Relaxed structures from a DFT study of MgCp2 adsorbed on bare α-quartz SiO2(0001), closed by siloxane bridges

They can include metastable forms and reference structures, such as a clean host or a free molecule. Learned potentials proposed many of the starting structures, and made any amorphous part.

A slab (C10H24MgO77Si35), relaxed in r2SCAN+rVV10 with the first 56 atoms held:
147
Lattice="12.8783 0 0 -6.4392 11.153 0 0 0 29" pbc="T T F"
O 4.898 0.035 5
H 0.004 0.703 5.009
O 0.299 1.628 5
H 8.283 2.296 5.009
O 8.578 3.221 5
H 3.683 3.89 5.009
O 3.978 4.815 5
H -0.916 5.483 5.009
O -0.621 6.408 5
H 7.363 7.076 5.009
O 7.658 8.001 5
H 2.764 8.669 5.009
O 3.058 9.595 5
H -1.836 10.263 5.009
H 6.634 0.006 5.192
H 2.035 1.599 5.192
H 10.314 3.192 5.192
H 5.714 4.786 5.192
H 1.115 6.379 5.192
H -3.485 7.972 5.192
H 4.794 9.565 5.192
O 7.541 0.274 5.441
O 2.942 1.867 5.441
O -1.658 3.46 5.441
O 6.621 5.053 5.441
O 2.022 6.647 5.441
O -2.578 8.24 5.441
O 5.701 9.833 5.441
Si 4.106 0.968 6.098
Si -0.493 2.562 6.098
Si 7.786 4.155 6.098
Si 3.187 5.748 6.098
Si -1.413 7.341 6.098
Si 6.866 8.935 6.098
Si 2.267 10.528 6.098
O 9.677 0.513 6.697
O 5.077 2.107 6.697
O 0.478 3.7 6.697
O 8.757 5.293 6.697
O 4.157 6.887 6.697
O -0.442 8.48 6.697
O -5.042 10.073 6.697
O -0.869 1.538 7.291
O 7.41 3.131 7.291
O 2.81 4.724 7.291
O -1.789 6.317 7.291
O 6.49 7.911 7.291
O 1.891 9.504 7.291
O -2.709 11.097 7.291
Si 10.744 0.739 7.89
Si 6.144 2.333 7.89
Si 1.545 3.926 7.89
Si -3.054 5.519 7.89
Si 5.224 7.113 7.89
Si 0.625 8.706 7.89
Si -3.974 10.299 7.89
O 1.938 2.467 8.446
O 6.548 0.879 8.452
O 10.221 4.065 8.455
O 5.623 5.66 8.457
O 1.025 7.252 8.455
O -3.577 8.845 8.456
O 4.706 10.44 8.458
O 10.152 1.573 9.134
O 5.558 3.167 9.137
O 0.96 4.76 9.138
O -3.644 6.353 9.135
O 4.636 7.947 9.136
O 0.04 9.54 9.136
O -4.56 11.132 9.138
Si 1.86 1.482 9.713
Si 10.138 3.074 9.718
Si 5.543 4.668 9.72
Si 0.943 6.262 9.72
Si -3.659 7.854 9.72
Si 4.621 9.448 9.72
Si 0.026 11.042 9.716
O 7.705 0.248 10.69
O 0.547 1.581 10.663
O 3.104 1.856 10.676
O 8.827 3.179 10.669
O -1.496 3.429 10.687
O 4.23 4.774 10.67
O 6.785 5.026 10.692
O -0.37 6.37 10.669
O 2.186 6.619 10.69
O 7.907 7.959 10.67
O -2.417 8.211 10.691
O 3.309 9.555 10.67
O 5.864 9.804 10.693
O -1.29 11.148 10.659
Si 7.826 0.322 12.306
Si 0.504 1.432 12.287
Si 3.229 1.916 12.291
Si 8.785 3.029 12.295
Si -1.369 3.507 12.302
Si 4.188 4.621 12.294
Si 6.912 5.101 12.307
Si -0.414 6.215 12.295
Si 2.31 6.695 12.306
Si 7.866 7.809 12.295
Si -2.288 8.286 12.307
Si 3.263 9.403 12.295
Si 5.988 9.878 12.308
Si -1.335 10.991 12.283
O 8.858 1.478 12.713
O 4.26 3.068 12.71
O -0.332 4.66 12.698
O 7.942 6.258 12.712
O 3.341 7.851 12.71
O -1.254 9.442 12.702
O -5.858 11.036 12.712
O 3.748 0.491 12.822
O -0.843 2.087 12.848
O 6.369 0.605 12.928
O 1.775 2.193 12.923
O 7.439 3.685 12.857
O 10.057 3.787 12.934
O 2.84 5.277 12.855
O 5.457 5.378 12.938
O -1.762 6.867 12.853
O 0.857 6.972 12.936
O 6.519 8.464 12.859
O -3.742 8.57 12.935
O 1.916 10.059 12.855
O 4.535 10.16 12.938
H 1.421 4.118 14.721
H -3.94 10.903 14.943
H 4.575 1.45 15.234
H -0.578 2.478 15.47
C 1.142 3.88 15.736
C 2.887 0.128 15.877
C 3.979 1.024 16.028
C 0.089 3.014 16.13
Mg 2.08 2.08 16.867
C 1.755 4.383 16.91
H 2.582 5.078 16.946
C -4.026 10.95 17.172
C 4.177 1.242 17.416
H -4.842 10.278 17.395
C 0.051 2.986 17.548
H 4.942 1.866 17.855
C 1.082 3.831 18.03
C 3.211 0.484 18.122
H -0.647 2.428 18.154
H 1.307 4.03 19.068
H 3.108 0.43 19.196

A slab (C10H24MgO77Si35), relaxed in r2SCAN+rVV10 with the first 56 atoms held:
147
Lattice="12.8783 0 0 -6.4392 11.153 0 0 0 29" pbc="T T F"
O 4.898 0.035 5
H 0.004 0.703 5.009
O 0.299 1.628 5
H 8.283 2.296 5.009
O 8.578 3.221 5
H 3.683 3.89 5.009
O 3.978 4.815 5
H -0.916 5.483 5.009
O -0.621 6.408 5
H 7.363 7.076 5.009
O 7.658 8.001 5
H 2.764 8.669 5.009
O 3.058 9.595 5
H -1.836 10.263 5.009
H 6.634 0.006 5.192
H 2.035 1.599 5.192
H 10.314 3.192 5.192
H 5.714 4.786 5.192
H 1.115 6.379 5.192
H -3.485 7.972 5.192
H 4.794 9.565 5.192
O 7.541 0.274 5.441
O 2.942 1.867 5.441
O -1.658 3.46 5.441
O 6.621 5.053 5.441
O 2.022 6.647 5.441
O -2.578 8.24 5.441
O 5.701 9.833 5.441
Si 4.106 0.968 6.098
Si -0.493 2.562 6.098
Si 7.786 4.155 6.098
Si 3.187 5.748 6.098
Si -1.413 7.341 6.098
Si 6.866 8.935 6.098
Si 2.267 10.528 6.098
O 9.677 0.513 6.697
O 5.077 2.107 6.697
O 0.478 3.7 6.697
O 8.757 5.293 6.697
O 4.157 6.887 6.697
O -0.442 8.48 6.697
O -5.042 10.073 6.697
O -0.869 1.538 7.291
O 7.41 3.131 7.291
O 2.81 4.724 7.291
O -1.789 6.317 7.291
O 6.49 7.911 7.291
O 1.891 9.504 7.291
O -2.709 11.097 7.291
Si 10.744 0.739 7.89
Si 6.144 2.333 7.89
Si 1.545 3.926 7.89
Si -3.054 5.519 7.89
Si 5.224 7.113 7.89
Si 0.625 8.706 7.89
Si -3.974 10.299 7.89
O 6.544 0.881 8.458
O 1.943 2.473 8.458
O 10.224 4.066 8.455
O 5.621 5.658 8.453
O 1.025 7.254 8.458
O -3.569 8.845 8.45
O 4.698 10.436 8.451
O 10.156 1.573 9.136
O 5.55 3.166 9.133
O 0.956 4.761 9.134
O -3.64 6.353 9.136
O 4.639 7.947 9.137
O 0.035 9.541 9.134
O -4.562 11.133 9.136
Si 1.861 1.481 9.72
Si 10.142 3.074 9.718
Si 5.536 4.667 9.716
Si 0.941 6.261 9.72
Si -3.653 7.856 9.713
Si 4.619 9.449 9.718
Si 0.022 11.041 9.72
O 7.704 0.244 10.691
O 0.55 1.585 10.67
O 3.105 1.837 10.69
O 8.826 3.178 10.663
O -1.493 3.431 10.688
O 4.225 4.773 10.667
O 6.781 5.023 10.684
O -0.372 6.367 10.668
O 2.184 6.617 10.692
O 7.909 7.965 10.656
O -2.414 8.215 10.688
O 3.308 9.548 10.669
O 5.863 9.82 10.682
O -1.29 11.146 10.67
Si 7.831 0.318 12.306
Si 0.505 1.435 12.296
Si 3.23 1.913 12.305
Si 8.785 3.026 12.288
Si -1.369 3.507 12.305
Si 4.182 4.621 12.291
Si 6.909 5.098 12.298
Si -0.414 6.215 12.294
Si 2.309 6.694 12.308
Si 7.863 7.809 12.28
Si -2.291 8.289 12.303
Si 3.266 9.4 12.296
Si 5.987 9.886 12.298
Si -1.333 10.995 12.295
O 8.861 1.477 12.708
O 4.262 3.07 12.708
O -0.339 4.664 12.709
O 7.939 6.257 12.696
O 3.344 7.848 12.711
O -1.261 9.444 12.713
O -5.856 11.036 12.711
O 7.436 3.682 12.848
O 6.512 8.462 12.828
O 3.759 0.498 12.857
O 6.377 0.6 12.936
O -0.843 2.09 12.854
O 1.777 2.194 12.935
O 10.052 3.792 12.924
O 2.838 5.277 12.857
O 5.455 5.379 12.93
O -1.763 6.871 12.852
O 0.855 6.975 12.935
O -3.748 8.564 12.931
O 1.917 10.054 12.854
O 4.535 10.163 12.931
H -3.192 5.846 14.707
H 5.512 7.213 14.813
H 7.237 9.2 15.403
H 8.001 3.896 15.476
C 9.439 5.587 15.725
C 5.822 7.515 15.802
C 8.552 4.556 16.13
C 6.728 8.563 16.113
C -2.918 6.198 16.893
Mg 7.668 6.575 16.863
H -2.205 7.011 16.919
C 5.378 6.947 17.023
H 4.673 6.134 17.122
C 8.529 4.53 17.549
C 6.839 8.642 17.524
C 9.399 5.545 18.02
C 6.004 7.644 18.086
H 7.444 9.348 18.074
H 7.957 3.849 18.161
H -3.271 5.772 19.055
H 5.863 7.454 19.14
